Relaxed point defects in Hf2Ta4Sb7Rh5Ir2 (C2)

Each is one defect in a periodic cell, named by the atoms that it adds and removes. Nearby atoms may have rearranged, and its site needn't be the most stable one. Unless it was free, the lattice is the bulk crystal's, which may come from another functional.

One interstitial He atom (HeHf2Ir2Rh5Sb7Ta4), relaxed in r2SCAN with the lattice free:
21
Lattice="-0.0001 -6.2324 -0.0001 -6.9241 -9.3487 -0.02 1.3714 -0.0001 -9.6927" pbc="T T T"
Sb -5.534 -12.514 -9.694
He -5.535 -9.376 -9.691
Rh -0.809 -7.974 -8.878
Sb -2.947 -9.409 -8.352
Hf -2.787 -6.281 -8.319
Rh -4.87 -13.948 -7.404
Sb 0.015 -6.25 -6.992
Ta -0.031 -3.121 -6.926
Ir -2.06 -4.618 -6.154
Sb -4.172 -12.377 -5.521
Ta -4.16 -9.294 -5.522
Rh -6.22 -10.839 -4.847
Ta -1.356 -6.177 -4.152
Sb -1.344 -3.028 -4.153
Ir -3.456 -7.735 -3.52
Ta -5.485 -12.47 -2.748
Sb -5.531 -9.367 -2.682
Rh -0.646 -4.599 -2.27
Hf -2.729 -9.397 -1.355
Sb -2.569 -6.292 -1.322
Rh -4.707 -11.09 -0.796
